Relaxed surfaces of Rb2Mg2S3O12 (P213)

Miller indices refer to the conventional cell with roughly a = 10.0 Å. A slab's termination, or an adsorbate's site, needn't be the most stable one. Unless it was free, the lattice is the bulk crystal's, which may come from another functional.

A (201) slab (40 Mg, 240 O, 40 Rb and 60 S atoms), relaxed in r2SCAN with the first 84 atoms held:
380
Lattice="10.0125 0 0 0 22.3886 0 0 0 38.2298" pbc="T T F"
O 0.148 11.808 16.634
O 0.004 14.2 16.68
O 3.064 17.986 16.748
Mg 4.15 19.767 16.847
Mg 9.156 16.055 16.905
O 8.07 17.836 17.004
O 5.154 1.625 17.118
O 5.011 21.622 17.072
O 9.179 1.731 17.27
O 5.494 6.984 17.253
O 5.91 18.82 17.335
Mg 8.514 22.161 17.325
O 7.5 3.477 17.428
O 5.224 14.298 17.412
Rb 2.047 1.324 17.488
O 5.002 4.622 17.489
O 7.917 20.173 17.461
O 3.226 6.273 17.587
Mg 0.856 10.104 17.613
O 7.519 14.935 17.56
O 7.101 9.369 17.656
O 9.795 3.977 17.849
Mg 1.499 5.148 17.768
S 7.314 18.86 17.764
S 5.376 0.388 17.903
S 4.637 5.98 17.914
S 8.755 2.941 18.005
O 6.786 0.302 18.334
O 2.582 13.483 18.269
S 6.264 14.796 18.335
Rb 0.676 19.243 18.298
O 9.109 10.281 18.663
O 1.485 8.547 18.802
O 3.522 19.749 18.806
Rb 7.966 6.209 18.911
Rb 4.33 9.258 18.902
S 7.704 9.915 18.888
O 5.84 16.109 18.862
O 9.865 16.294 18.856
O 2.424 3.781 19.015
O 1.943 11.252 18.979
O 4.518 0.462 19.102
O 9.524 21.926 19.127
O 7.43 18.608 19.215
O 6.949 11.137 19.251
S 2.698 12.474 19.341
Rb 9.337 13.131 19.327
Rb 2.96 16.179 19.319
O 8.528 2.639 19.424
O 4.859 6.094 19.374
O 0.834 6.279 19.367
O 6.491 13.841 19.428
O 4.102 12.107 19.566
Rb 5.682 3.146 19.932
S 1.257 7.593 19.895
O 1.78 22.086 19.896
O 7.588 8.905 19.961
S 3.749 19.448 20.225
S 9.643 16.409 20.316
S 0.37 22.001 20.327
O 4.788 18.411 20.381
S 2.308 3.529 20.466
Mg 6.505 17.241 20.462
Mg 5.863 12.284 20.617
O 2.095 13.02 20.574
O 8.232 16.116 20.643
O 2.513 7.453 20.67
O 10.008 17.767 20.741
Rb 7.053 21.065 20.741
O 2.911 2.215 20.768
O 0.218 8.09 20.817
O 2.493 18.912 20.802
Mg 3.507 0.228 20.905
O 0.904 3.569 20.894
O 0.488 15.405 20.976
O 4.172 20.658 20.96
O 0.148 20.763 21.112
O 0.004 0.767 21.158
O 3.064 4.552 21.226
Mg 4.15 6.334 21.324
Mg 9.156 2.622 21.383
O 8.07 4.403 21.481
O 5.011 8.189 21.549
O 5.154 10.581 21.596
Rb 2.968 7.117 7.54
O 8.102 0.161 7.597
O 6.131 1.564 8.002
Rb 7.106 10.919 7.974
O 4.325 11.619 8.046
O 4.113 4.153 8.194
O 8.839 6.032 8.164
O 5.46 6.167 8.226
O 4.628 9.238 8.241
O 8.377 2.454 8.311
S 7.47 1.261 8.397
Rb 1.738 2.713 8.408
O 7.896 8.269 8.44
O 5.091 18.929 8.523
O 7.523 19.337 8.562
O 0.24 7.889 8.745
O 6.971 13.669 8.696
O 2.481 10.248 8.777
S 3.97 10.422 8.808
Mg 8.113 4.332 8.865
S 8.876 7.314 8.926
S 5.026 4.983 8.972
Mg 8.081 21.21 9.034
S 6.233 19.25 9.33
O 6.263 4.232 9.397
O 8.715 15.245 9.394
O 2.093 17.756 9.414
Rb 4.053 13.863 9.554
O 7.538 0.703 9.829
Mg 1.18 9.215 9.815
O 1.152 12.933 9.831
S 7.509 14.443 9.795
O 9.948 20.994 9.809
Rb 3.039 20.529 9.895
O 6.101 20.668 9.874
O 3.172 1.078 9.969
Rb 9.305 17.904 10.126
O 4.35 5.432 10.225
O 4.439 10.585 10.226
O 9.37 4.046 10.344
O 2.762 7.985 10.285
O 8.645 7.008 10.358
O 6.488 15.335 10.357
O 1.681 15.596 10.437
O 3.885 16.55 10.542
S 2.452 16.896 10.524
O 6.435 18.31 10.455
Rb 5.814 7.871 10.564
O 0.353 10.802 10.707
Mg 0.048 14.507 10.657
O 1.684 4.218 10.885
O 8.056 13.525 10.86
S 1.083 12.046 11.005
S 3.704 1.401 11.285
S 9.763 21.064 11.295
O 4.121 2.813 11.414
S 0.33 4.142 11.458
O 8.314 20.758 11.513
Mg 6.473 21.759 11.55
O 4.907 0.567 11.567
O 2.389 11.765 11.595
Mg 5.689 16.76 11.575
S 2.408 7.884 11.713
Rb 6.92 2.98 11.828
O 0.928 8.174 11.759
O 2.075 17.5 11.812
O 0.091 22.385 11.789
Mg 3.473 4.693 11.867
O 0.564 20.004 11.911
O 0.322 12.852 12.027
O 2.711 1.09 12.334
O 0.171 2.937 12.296
O 0.044 5.323 12.283
O 2.718 6.585 12.273
Mg 4.151 10.811 12.27
Mg 9.125 7.108 12.383
O 4.895 12.78 12.445
O 3.101 8.941 12.481
O 8.084 8.872 12.456
O 9.31 15.235 12.617
O 5.953 9.958 12.651
O 5.029 15.16 12.778
O 7.469 16.81 12.823
O 5.565 20.37 12.762
O 5.215 5.262 12.93
O 8.002 11.213 12.948
Mg 8.467 13.162 12.873
O 7.502 5.971 13.041
O 4.952 18.042 12.989
O 3.253 19.78 13.063
O 7.196 0.357 13.183
Mg 0.902 1.223 13.205
S 7.328 9.919 13.17
O 9.704 17.544 13.243
Rb 2.192 14.845 13.267
Mg 1.487 18.699 13.276
S 5.313 13.84 13.377
S 8.769 16.418 13.389
S 4.639 19.416 13.408
O 2.579 4.359 13.713
O 6.752 13.733 13.705
S 6.249 5.808 13.818
Rb 0.673 10.27 13.872
O 9.131 1.329 14.253
O 3.587 10.868 14.301
S 7.732 0.94 14.432
O 5.811 7.118 14.351
O 9.886 7.396 14.354
Rb 7.948 19.689 14.392
O 1.47 21.993 14.366
Rb 4.347 0.24 14.468
O 2.359 17.307 14.541
O 7.339 9.65 14.627
O 4.559 13.76 14.645
O 1.845 2.285 14.725
O 9.491 12.986 14.665
O 6.928 2.14 14.755
O 8.613 16.036 14.8
S 2.693 3.488 14.889
Rb 9.329 4.2 14.857
O 6.509 4.871 14.931
O 4.853 19.516 14.874
O 0.782 19.735 14.881
Rb 2.995 7.131 14.972
O 4.092 3.074 15.088
O 1.767 13.119 15.417
Rb 5.706 16.581 15.421
S 1.238 21.03 15.44
O 7.591 22.32 15.503
S 3.746 10.503 15.715
S 9.634 7.48 15.814
Mg 6.485 8.274 15.921
O 4.769 9.45 15.882
S 0.357 13.044 15.851
S 2.295 16.988 15.977
Mg 5.858 3.328 16.12
O 2.19 4.208 16.077
O 8.218 7.178 16.11
O 2.463 9.967 16.236
Rb 7.01 12.082 16.216
O 2.917 15.659 16.193
O 2.494 20.842 16.202
O 9.978 8.836 16.27
Mg 3.509 13.64 16.44
O 0.905 16.991 16.45
O 0.217 21.515 16.385
O 0.466 6.474 16.489
O 4.152 11.68 16.516
O 9.158 10.708 21.714
O 5.472 15.914 21.741
O 5.223 0.874 21.844
O 5.911 5.398 21.78
Mg 8.516 8.749 21.79
O 7.501 1.547 22.028
O 7.923 6.729 22.037
Rb 2.004 10.307 22.014
O 7.47 12.422 21.993
O 4.971 13.553 21.96
O 3.212 15.211 22.12
Mg 0.852 19.061 22.109
O 7.196 18.18 22.153
S 7.302 5.401 22.253
O 9.775 12.938 22.348
Mg 1.478 14.115 22.309
S 5.363 9.345 22.378
S 4.627 14.908 22.415
S 8.753 11.885 22.515
O 2.585 0.068 22.727
S 6.245 1.359 22.79
Rb 0.7 5.807 22.808
O 6.774 9.269 22.813
O 9.098 19.315 23.142
O 5.788 2.654 23.349
Rb 8.001 15.258 23.258
O 1.503 17.517 23.299
S 7.699 18.9 23.341
O 9.859 2.873 23.356
O 3.607 6.353 23.43
Rb 4.322 18.188 23.373
O 6.851 20.103 23.504
O 1.921 20.248 23.474
O 9.565 8.628 23.585
O 4.485 9.403 23.564
O 2.333 12.738 23.603
O 7.365 5.082 23.689
Rb 2.942 2.7 23.838
S 2.725 21.449 23.798
Rb 9.353 22.148 23.761
O 6.476 0.396 23.863
O 8.593 11.521 23.929
O 4.88 14.992 23.876
O 0.805 15.27 23.878
O 4.125 21.059 23.977
Rb 5.679 12.118 24.358
S 1.243 16.58 24.411
O 1.746 8.656 24.525
O 7.585 18.029 24.516
S 9.645 2.972 24.822
S 3.763 5.97 24.84
S 0.306 8.548 24.853
Mg 6.493 3.69 24.954
O 4.698 4.845 24.986
Rb 7.198 7.543 24.963
Mg 5.908 21.165 25.025
O 2.19 22.032 25.046
S 2.322 12.47 25.059
O 8.259 2.609 25.167
O 9.958 4.347 25.241
O 2.496 16.418 25.188
O 2.996 11.175 25.282
O 0.209 17.127 25.3
O 2.463 5.578 25.407
Mg 3.46 9.227 25.357
O 0.559 2.018 25.468
O 0.022 7.228 25.451
O 4.304 7.154 25.613
O 0.947 12.43 25.579
O 8.107 13.447 25.749
O 9.901 9.609 25.784
O 3.078 13.516 25.774
Mg 4.119 15.281 25.846
O 5.05 17.066 25.947
O 5.177 19.451 25.934
O 7.718 21.298 25.896
Mg 9.158 11.577 25.96
O 7.724 15.804 25.956
O 5.329 9.537 26.203
O 5.57 2.384 26.319
O 5.097 0.004 26.441
O 7.082 4.888 26.418
Mg 8.48 17.696 26.363
Rb 1.913 19.409 26.402
O 5.934 14.214 26.471
S 7.414 14.504 26.517
O 7.396 10.624 26.635
Mg 1.467 0.63 26.68
O 3.308 1.631 26.717
Mg 0.683 5.629 26.655
O 9.913 21.822 26.663
S 5.336 18.247 26.772
O 9.127 19.575 26.816
S 4.757 1.325 26.935
S 8.711 20.988 26.945
S 6.089 10.342 27.225
O 6.69 18.171 27.345
O 3.05 8.863 27.37
O 5.359 11.587 27.523
Mg 5.054 7.882 27.573
S 7.458 5.493 27.706
O 8.891 5.839 27.688
Rb 0.808 14.518 27.666
O 1.429 4.078 27.774
O 6.687 6.793 27.793
O 1.482 7.053 27.873
O 7.768 14.404 27.945
O 3.638 15.38 27.872
O 4.364 18.343 27.886
O 9.445 11.803 28.003
O 9.356 16.957 28.004
Rb 4.299 4.485 28.103
Rb 8.045 1.86 28.335
O 8.179 21.311 28.26
O 4.942 1.394 28.421
O 1.094 1.721 28.356
S 2.503 7.946 28.435
O 6.158 9.455 28.399
Mg 6.186 13.174 28.415
O 2.532 21.686 28.4
Rb 9.06 8.526 28.676
O 7.1 4.632 28.816
O 3.709 7.143 28.836
O 1.257 18.156 28.833
S 1.227 3.139 28.9
Mg 3.075 1.179 29.196
S 3.87 15.075 29.304
S 0.02 17.405 29.258
S 8.977 11.966 29.422
Mg 3.107 18.057 29.365
O 1.964 8.719 29.534
O 7.487 12.141 29.453
O 5.246 14.499 29.485
O 2.516 3.052 29.668
O 0.084 3.459 29.706
O 2.89 14.119 29.789
Rb 6.744 19.675 29.822
S 2.464 21.127 29.833
O 3.371 19.935 29.918
O 9.634 13.151 29.989
O 0.454 16.221 30.004
O 9.12 18.235 30.036
O 3.833 16.356 30.066
O 9.331 10.769 30.184
O 1.124 20.825 30.228
Rb 2.1 11.469 30.256
O 3.096 22.227 30.633
Rb 7.975 15.272 30.69

A (201) slab (24 Mg, 144 O, 24 Rb and 36 S atoms), relaxed in r2SCAN with the first 108 atoms held:
228
Lattice="10.0125 0 0 0 22.3886 0 0 0 31.0247" pbc="T T F"
S 8.755 2.941 12.163
O 2.582 13.483 12.428
O 6.786 0.302 12.492
S 6.264 14.796 12.494
Rb 0.676 19.243 12.456
O 9.109 10.281 12.822
O 1.485 8.547 12.96
S 7.704 9.915 13.047
O 5.84 16.109 13.021
O 9.865 16.294 13.014
O 3.522 19.749 12.964
Rb 7.966 6.209 13.069
Rb 4.33 9.258 13.061
O 1.943 11.252 13.137
O 2.424 3.781 13.174
O 4.518 0.462 13.261
O 9.524 21.926 13.286
O 6.949 11.137 13.41
O 7.43 18.608 13.373
O 4.859 6.094 13.533
O 0.834 6.279 13.526
S 2.698 12.474 13.5
Rb 9.337 13.131 13.486
Rb 2.96 16.179 13.478
O 8.528 2.639 13.583
O 6.491 13.841 13.587
O 4.102 12.107 13.725
Rb 5.682 3.146 14.091
S 1.257 7.593 14.053
O 7.588 8.905 14.119
O 1.78 22.086 14.055
S 3.749 19.448 14.384
S 9.643 16.409 14.475
O 4.788 18.411 14.539
S 0.37 22.001 14.485
S 2.308 3.529 14.625
Mg 6.505 17.241 14.621
O 2.095 13.02 14.732
O 2.513 7.453 14.828
Mg 5.863 12.284 14.776
O 8.232 16.116 14.802
O 2.911 2.215 14.927
O 10.008 17.767 14.9
Rb 7.053 21.065 14.9
O 0.218 8.09 14.976
O 2.493 18.912 14.96
Mg 3.507 0.228 15.063
O 0.904 3.569 15.053
O 0.488 15.405 15.135
O 4.172 20.658 15.118
O 0.004 0.767 15.317
O 0.148 20.763 15.27
O 3.064 4.552 15.385
Mg 9.156 2.622 15.542
Mg 4.15 6.334 15.483
O 8.07 4.403 15.64
O 5.011 8.189 15.708
O 5.154 10.581 15.754
O 9.179 10.686 15.906
O 5.494 15.939 15.89
O 5.224 0.865 16.049
O 5.91 5.387 15.972
Mg 8.514 8.728 15.961
O 7.917 6.74 16.098
Rb 2.047 10.279 16.125
O 7.5 12.432 16.064
O 5.002 13.577 16.125
O 7.519 1.502 16.196
O 3.226 15.228 16.223
Mg 0.856 19.06 16.249
O 7.101 18.324 16.293
S 7.314 5.427 16.4
Mg 1.499 14.103 16.404
S 5.376 9.343 16.539
O 9.795 12.933 16.485
S 4.637 14.935 16.55
S 8.755 11.896 16.641
O 2.582 0.05 16.905
Rb 0.676 5.81 16.934
S 6.264 1.363 16.971
O 6.786 9.258 16.97
O 9.109 19.237 17.3
O 3.522 6.316 17.442
O 1.485 17.503 17.438
O 5.84 2.676 17.499
O 9.865 2.861 17.492
Rb 7.966 15.165 17.547
Rb 4.33 18.213 17.539
S 7.704 18.87 17.525
O 1.943 20.207 17.615
O 4.518 9.418 17.739
O 2.424 12.736 17.651
O 9.524 8.493 17.764
O 7.43 5.175 17.851
O 6.949 20.092 17.888
Rb 2.96 2.746 17.955
O 4.859 15.05 18.011
O 0.834 15.235 18.004
S 2.698 21.429 17.978
Rb 9.337 22.086 17.964
O 6.491 0.408 18.064
O 8.528 11.595 18.06
O 4.102 21.063 18.203
O 1.78 8.653 18.533
S 1.257 16.548 18.531
Rb 5.682 12.101 18.568
O 7.588 17.861 18.597
S 3.749 6.015 18.861
O 2.745 4.515 7.86
Rb 0.688 10.433 7.867
Rb 3.723 22.303 7.969
O 3.415 10.373 8.339
O 1.218 21.523 8.322
O 0.049 7.587 8.458
O 2.53 17.107 8.679
O 2.703 2.257 8.805
O 9.555 12.809 8.755
Rb 2.818 7.043 8.896
S 3.084 3.657 8.982
O 4.596 3.709 9.157
O 1.794 13.145 9.581
O 0.576 19.524 9.584
S 1.121 20.855 9.613
S 3.852 10.434 9.724
O 8.136 7.405 9.926
S 9.628 7.612 9.851
O 5.054 9.521 9.879
S 0.369 13.021 9.948
O 4.279 11.796 10.142
S 2.348 16.894 10.084
O 2.438 4.178 10.236
O 2.526 20.856 10.24
Mg 6.461 8.264 10.408
O 9.926 8.954 10.415
Rb 7.133 12.308 10.384
O 3.005 15.629 10.547
O 0.92 16.835 10.503
O 0.287 21.717 10.548
Mg 5.753 3.27 10.625
O 0.275 6.559 10.65
O 2.793 9.924 10.634
Mg 3.422 13.741 10.657
O 9.897 14.189 10.711
O 0.208 11.82 10.834
O 2.982 17.977 10.918
Mg 4.021 19.662 11.095
O 5.146 1.535 11.214
Mg 9.21 16.095 11.165
O 8.084 17.803 11.184
O 5.477 6.871 11.339
O 5.024 21.544 11.252
Rb 2.035 1.327 11.447
O 9.082 1.718 11.411
O 5.914 18.842 11.444
O 7.478 3.517 11.608
O 5.252 14.241 11.562
O 7.926 20.168 11.621
Mg 8.635 22.053 11.572
O 4.903 4.58 11.747
O 7.537 14.926 11.736
Mg 1.463 5.117 11.812
O 3.193 6.324 11.78
O 7.097 9.372 11.815
Mg 0.898 10.132 11.756
S 7.314 18.841 11.892
O 9.805 3.949 11.997
S 5.369 0.32 12.062
S 4.573 5.957 12.099
S 9.579 2.999 18.925
O 4.799 5.006 19.028
S 0.363 8.635 18.963
S 2.308 12.503 19.132
O 8.199 2.632 19.244
Mg 6.469 3.839 19.213
O 2.091 21.972 19.21
O 9.909 4.376 19.278
O 2.531 16.418 19.289
Mg 5.904 21.212 19.269
O 2.472 5.438 19.416
O 2.92 11.176 19.403
Mg 3.628 9.291 19.453
O 0.245 17.103 19.463
O 4.076 7.238 19.614
Rb 7.041 7.629 19.578
O 0.908 12.502 19.581
O 0.471 2.084 19.685
O 0.14 7.42 19.811
O 0.018 9.8 19.773
O 3.078 13.541 19.841
Mg 9.028 11.682 19.93
Mg 4.204 15.249 19.86
O 7.988 13.367 20.107
O 5.215 19.524 20.191
O 4.891 17.155 20.314
O 5.281 2.397 20.375
Mg 0.746 5.686 20.399
Mg 8.429 17.603 20.368
O 7.8 21.42 20.391
O 5.293 9.627 20.476
O 5.926 14.509 20.521
O 8.011 15.715 20.478
O 4.92 0.001 20.609
Mg 1.455 0.692 20.617
Rb 2.127 19.036 20.641
O 7.445 4.778 20.788
O 7.532 10.488 20.785
S 7.354 14.45 20.941
O 9.285 19.548 20.882
O 3.13 1.551 21.099
S 5.375 18.323 21.076
O 0.048 21.823 21.146
S 4.621 1.343 21.173
S 8.858 20.91 21.3
S 6.128 10.489 21.412
O 5.582 11.82 21.441
O 6.8 18.199 21.444
O 9.602 5.247 21.867
S 8.09 5.298 22.043
Rb 7.824 1.912 22.129
O 7.709 6.698 22.22
O 7.536 14.237 22.346
O 4.549 18.535 22.27
O 5.055 1.369 22.567
O 6.224 9.821 22.703
O 8.422 20.971 22.685
Rb 8.729 9.041 23.055
O 7.751 4.441 23.165
Rb 5.694 20.911 23.157

A (110) slab (16 Mg, 96 O, 16 Rb and 24 S atoms), relaxed in r2SCAN with the first 88 atoms held:
152
Lattice="10.0125 0 0 0 14.1598 0 0 0 32.3674" pbc="T T F"
Mg 4.15 7.08 12.183
S 2.698 13.532 12.244
O 5.91 6.027 12.348
O 0.218 8.907 12.258
O 4.102 13.113 12.341
Rb 9.337 0 12.438
O 6.491 0.642 12.758
S 7.314 5.929 12.766
O 5.84 2.973 12.939
O 7.917 7.271 12.895
O 9.865 3.15 12.991
O 5.011 8.769 12.983
Rb 2.96 2.894 13.394
Rb 0.676 6.124 13.394
Mg 8.514 9.2 13.394
Mg 5.863 12.949 13.394
O 2.095 13.661 13.585
O 5.154 11.023 13.784
O 3.522 6.444 14.036
Rb 2.047 10.62 14.04
O 9.179 11.075 13.961
O 7.43 5.231 14.063
S 5.376 9.601 14.137
S 9.643 2.797 14.413
O 6.786 9.384 14.519
O 8.232 2.416 14.63
O 0.488 1.636 14.722
O 7.5 12.682 14.664
Mg 6.505 3.54 14.814
O 9.524 8.407 15.03
S 8.755 11.991 15.041
O 4.788 4.676 15.107
O 5.002 13.749 15.083
O 10.008 3.951 15.245
O 9.795 13.023 15.221
S 3.749 5.709 15.288
O 4.518 9.292 15.299
Mg 1.499 0 15.514
O 5.494 1.904 15.607
O 3.226 1.124 15.698
O 2.493 5.018 15.665
O 1.78 8.316 15.81
S 4.637 0.743 15.916
S 0.37 8.099 16.191
Rb 7.053 7.08 16.289
O 8.528 11.256 16.292
O 2.424 12.468 16.265
O 4.172 6.625 16.367
O 0.148 6.677 16.545
O 7.101 4.039 16.743
Rb 7.966 0.645 16.934
Mg 0.856 4.751 16.934
Mg 3.507 8.5 16.934
Rb 5.682 11.576 16.934
O 4.859 0.389 17.337
O 0.004 8.931 17.345
O 0.834 0.567 17.389
O 2.911 10.429 17.433
O 1.485 2.898 17.57
S 2.308 11.77 17.562
Rb 4.33 3.54 17.89
O 9.109 4.587 17.987
O 0.904 11.673 17.981
S 7.704 4.168 18.085
O 5.224 8.793 18.071
Mg 9.156 10.62 18.145
S 1.257 1.647 18.305
O 7.519 9.351 18.412
O 1.943 5.407 18.593
O 2.582 7.749 18.626
O 3.064 12.501 18.607
O 7.588 2.871 18.783
O 6.949 5.212 18.815
O 8.07 12.279 18.802
O 2.513 1.269 18.996
S 6.264 8.973 19.103
Mg 4.15 0 19.263
O 0.218 1.827 19.338
S 2.698 6.452 19.324
O 4.102 6.033 19.421
O 5.91 13.107 19.427
Rb 9.337 7.08 19.518
O 6.491 7.722 19.838
S 7.314 13.009 19.846
O 7.917 0.191 19.975
O 5.84 10.053 20.019
O 5.011 1.689 20.063
O 9.865 10.23 20.071
O 9.84 1.181 7.861
O 2.054 1.226 8.856
O 2.418 5.226 9.037
S 0.599 0.97 9.062
Rb 7.458 14.153 9.112
O 0.446 13.685 9.487
O 6.892 11.108 9.649
O 0.077 1.804 10.188
Mg 3.373 1.799 10.193
Mg 0.662 11.859 10.222
O 0.834 7.679 10.259
S 2.262 4.845 10.403
O 1.322 10.055 10.391
O 2.96 3.539 10.69
O 0.843 4.66 10.824
Rb 4.3 10.558 10.764
O 8.878 11.834 10.801
O 5.239 1.676 10.954
S 7.5 11.276 10.965
S 1.197 8.74 11.143
Mg 9.214 3.564 11.176
O 7.539 2.25 11.318
O 2.887 5.791 11.372
O 1.979 12.46 11.519
O 2.555 0.658 11.552
O 7.531 10.033 11.734
O 6.751 12.334 11.696
O 8.078 5.156 11.756
O 2.558 8.547 11.78
S 6.274 1.901 12.016
Mg 8.372 2.113 20.401
Mg 5.89 5.855 20.463
O 5.258 3.967 20.726
O 2.095 6.558 20.666
Rb 2.979 10.115 20.684
Rb 0.783 13.151 20.706
Rb 2.147 3.422 21.109
O 7.458 12.317 21.136
O 3.615 13.612 21.123
S 5.379 2.551 21.199
O 9.301 3.674 21.496
S 9.551 9.943 21.506
O 6.789 2.321 21.61
O 7.882 5.657 21.575
O 8.105 9.624 21.709
Mg 6.372 10.738 21.754
O 0.256 8.649 21.855
O 4.8 11.733 22.115
O 4.984 6.471 22.166
O 4.484 2.392 22.339
S 8.898 4.858 22.307
Mg 1.445 7.208 22.329
O 9.993 10.999 22.371
S 3.809 12.846 22.408
O 0.117 5.722 22.474
O 5.295 8.824 22.7
O 2.524 12.188 22.684
S 4.642 7.568 23.119
O 3.148 7.748 23.102
O 4.304 13.684 23.467
O 8.41 4.501 23.63
Rb 7.85 7.716 23.78
Rb 5.681 4.144 24.102
O 5.084 7.156 24.452

A (100) slab (16 Mg, 96 O, 16 Rb and 24 S atoms), relaxed in r2SCAN with the first 96 atoms held:
152
Lattice="10.0125 0 0 0 10.0125 0 0 0 37.046" pbc="T T F"
S 0.37 7.704 12.271
Mg 3.507 8.514 12.513
O 0.004 9.109 12.498
O 7.43 4.172 12.794
O 7.519 0.148 12.956
Rb 7.053 7.053 13.06
O 5.224 9.524 13.109
S 3.749 5.376 13.322
O 4.172 6.786 13.438
O 9.865 1.943 13.507
O 0.148 6.949 13.526
O 5.84 1.78 13.596
S 6.264 0.37 13.712
O 4.788 4.518 13.925
Rb 2.96 2.047 13.973
O 2.493 5.154 14.077
O 2.582 9.179 14.24
Mg 6.505 3.507 14.521
O 10.008 4.102 14.535
S 9.643 2.698 14.762
O 6.491 0.004 15.116
O 8.232 2.582 15.186
Mg 0.856 5.863 15.164
Rb 9.337 9.337 15.344
O 7.101 5.224 15.532
S 2.698 8.755 15.65
O 0.488 2.095 15.802
O 1.943 7.5 15.872
O 9.109 6.491 16.024
O 4.102 8.528 16.016
O 5.494 2.911 16.238
O 6.949 7.519 16.167
S 7.704 6.264 16.389
O 2.095 9.795 16.508
Rb 4.33 5.682 16.696
O 3.226 2.424 16.854
O 1.485 5.002 16.924
Mg 5.863 9.156 16.876
S 4.637 2.308 17.277
O 5.002 0.904 17.505
Mg 1.499 1.499 17.519
O 7.588 5.84 17.8
O 7.5 9.865 17.962
O 9.795 0.488 18.115
Rb 7.966 2.96 18.067
S 1.257 4.637 18.328
O 0.834 3.226 18.444
O 4.859 3.064 18.533
O 5.154 8.07 18.513
O 9.179 8.232 18.602
S 8.755 9.643 18.718
O 0.218 5.494 18.931
Rb 2.047 7.966 18.979
O 2.513 4.859 19.084
O 2.424 0.834 19.246
O 5.011 5.91 19.541
Mg 8.514 6.505 19.527
S 5.376 7.314 19.769
O 8.528 10.008 20.122
Mg 4.15 4.15 20.17
O 6.786 7.43 20.192
Rb 5.682 0.676 20.35
O 7.917 4.788 20.538
S 2.308 1.257 20.657
O 4.518 7.917 20.808
O 3.064 2.513 20.879
O 0.904 1.485 21.022
O 5.91 3.522 21.03
O 8.07 2.493 21.174
O 9.524 7.101 21.244
S 7.314 3.749 21.396
O 2.911 0.218 21.514
Rb 0.676 4.33 21.702
Mg 9.156 0.856 21.882
O 3.522 5.011 21.93
O 1.78 7.588 21.86
S 0.37 7.704 22.284
Mg 3.507 8.514 22.525
O 0.004 9.109 22.511
O 7.43 4.172 22.806
O 7.519 0.148 22.969
Rb 7.053 7.053 23.073
O 5.224 9.524 23.121
S 3.749 5.376 23.334
O 9.865 1.943 23.519
O 4.172 6.786 23.45
O 0.148 6.949 23.539
O 5.84 1.78 23.608
S 6.264 0.37 23.724
O 4.788 4.518 23.937
Rb 2.96 2.047 23.986
O 2.493 5.154 24.09
O 2.582 9.179 24.252
Mg 6.505 3.507 24.533
O 10.008 4.102 24.548
S 9.643 2.698 24.775
O 7.503 9.826 7.963
O 9.918 0.063 8.226
Rb 1.948 8.281 8.196
O 4.894 7.863 8.418
O 8.902 7.916 8.543
S 8.701 9.433 8.678
O 2.692 0.667 9.278
O 4.379 5.735 9.41
S 4.923 7.109 9.648
Rb 5.693 0.428 9.933
Mg 8.188 6.733 9.87
O 6.313 6.962 10.191
O 8.48 9.675 10.163
Mg 4.312 4.091 10.452
S 2.423 1.227 10.585
O 8.088 4.815 10.561
O 3.092 2.59 10.666
O 4.156 7.802 10.7
O 0.995 1.458 10.879
O 6.086 3.487 10.871
O 8.242 2.519 11.196
O 9.51 7.068 11.256
S 7.459 3.74 11.37
O 3.025 0.393 11.655
Mg 9.188 0.773 11.727
Rb 0.713 4.253 11.71
O 1.761 7.585 11.827
O 3.501 5.002 11.928
O 6.512 10.008 25.118
O 8.251 2.579 25.219
Mg 0.824 5.779 25.319
Rb 9.299 9.259 25.336
O 6.988 5.4 25.391
S 2.553 8.747 25.676
O 0.503 2.061 25.79
O 1.77 7.526 25.85
O 9.018 6.464 26.167
O 3.927 8.493 26.175
O 5.856 2.796 26.346
O 6.92 7.597 26.38
S 7.589 6.234 26.461
O 1.924 9.821 26.485
Mg 5.7 9.097 26.594
O 3.7 1.956 26.855
O 1.532 4.668 26.883
Rb 4.319 5.434 27.112
Mg 1.824 1.727 27.176
S 5.09 2.103 27.397
O 5.634 0.728 27.636
O 7.321 5.673 27.768
S 1.312 4.426 28.368
O 1.11 2.909 28.503
O 5.119 2.856 28.628
Rb 8.065 3.275 28.85
O 0.095 5.07 28.82
O 2.51 4.819 29.083
